Relaxed structures: Fm-3m Cu(100) on I41/a CaWO4(001)

4 cells of Cu(100) on 1 of CaWO4(001), with [01-1] along [100]; the film is strained by +3.4% and +3.4% in the plane and −5.1% along its normal. The learned potential PET-MAD placed the film on the substrate, for up to three pairs of terminations. DFT then relaxed up to 6 Å on each side of the interface, with the rest of the substrate held and the rest of the film rigid, and the same atoms of each slab alone.

The interface (Ca7Cu28O28W7), relaxed in r2SCAN+rVV10:
70
Lattice="5.2217 0 0 0 5.2217 0 0 0 44.8" pbc="T T F"
O 4.329 1.166 7.003
O 0.888 4.069 7.002
W 5.217 0.004 7.987
Ca 2.607 2.612 8.011
O 1.287 0.911 8.889
O 3.929 4.314 8.886
O 3.968 1.751 9.801
O 1.252 3.473 9.803
Ca 2.609 0.001 10.742
W 5.221 2.611 10.75
O 0.816 1.363 11.729
O 4.404 3.86 11.729
O 3.429 1.351 12.614
O 1.793 3.87 12.614
Ca 0 0 13.592
W 2.611 2.611 13.592
O 1.351 1.793 14.57
O 3.87 3.429 14.57
O 3.87 0.818 15.429
O 1.351 4.404 15.429
W 2.611 0 16.407
Ca 0 2.611 16.407
O 1.793 1.26 17.384
O 3.429 3.962 17.384
O 4.404 1.26 18.243
O 0.818 3.962 18.243
W 0 0 19.221
Ca 2.611 2.611 19.221
O 1.26 0.818 20.199
O 3.962 4.404 20.199
O 3.997 1.781 21.062
O 1.225 3.44 21.062
Ca 2.612 0 22.029
W 0.001 2.61 22.062
O 0.907 1.393 23.026
O 4.318 3.829 23.027
O 3.542 1.295 23.831
O 1.684 3.928 23.833
W 2.614 2.611 24.673
Ca 0.002 0 24.857
O 1.468 1.767 25.739
O 3.76 3.453 25.739
Cu 1.297 1.272 27.76
Cu 3.932 3.948 27.76
Cu 3.937 1.274 27.875
Cu 1.292 3.947 27.875
Cu 0.004 0 29.479
Cu 2.615 0 29.481
Cu 0.004 2.61 29.479
Cu 2.615 2.61 29.463
Cu 1.31 1.305 31.189
Cu 3.919 1.306 31.198
Cu 1.31 3.915 31.198
Cu 3.919 3.916 31.189
Cu 0.004 0 32.891
Cu 2.615 0 32.891
Cu 0.004 2.61 32.891
Cu 2.615 2.61 32.891
Cu 1.309 1.305 34.551
Cu 3.92 1.305 34.551
Cu 1.309 3.916 34.551
Cu 3.92 3.916 34.551
Cu 0.003 2.609 36.247
Cu 2.614 2.609 36.247
Cu 0.003 5.22 36.247
Cu 2.614 5.22 36.247
Cu 1.309 1.304 37.876
Cu 3.92 1.304 37.876
Cu 1.309 3.915 37.876
Cu 3.92 3.915 37.876

The strained slab of Fm-3m Cu(100) alone (Cu28), relaxed in r2SCAN+rVV10:
28
Lattice="5.2217 0 0 0 5.2217 0 0 0 23.04" pbc="T T F"
Cu 1.31 1.304 6.462
Cu 3.921 1.304 6.462
Cu 1.31 3.916 6.462
Cu 3.92 3.915 6.462
Cu 0.004 2.61 8.102
Cu 2.615 2.61 8.103
Cu 0.004 5.221 8.103
Cu 2.615 5.221 8.103
Cu 1.31 1.305 9.821
Cu 3.921 1.305 9.821
Cu 1.31 3.915 9.821
Cu 3.921 3.915 9.821
Cu 0.004 2.61 11.521
Cu 2.615 2.61 11.521
Cu 0.004 5.221 11.521
Cu 2.615 5.221 11.521
Cu 1.31 1.305 13.181
Cu 3.92 1.305 13.181
Cu 1.31 3.916 13.181
Cu 3.92 3.916 13.181
Cu 0.004 2.609 14.877
Cu 2.614 2.609 14.877
Cu 0.004 5.22 14.877
Cu 2.614 5.22 14.877
Cu 1.31 1.304 16.507
Cu 3.92 1.304 16.507
Cu 1.31 3.915 16.507
Cu 3.92 3.915 16.507
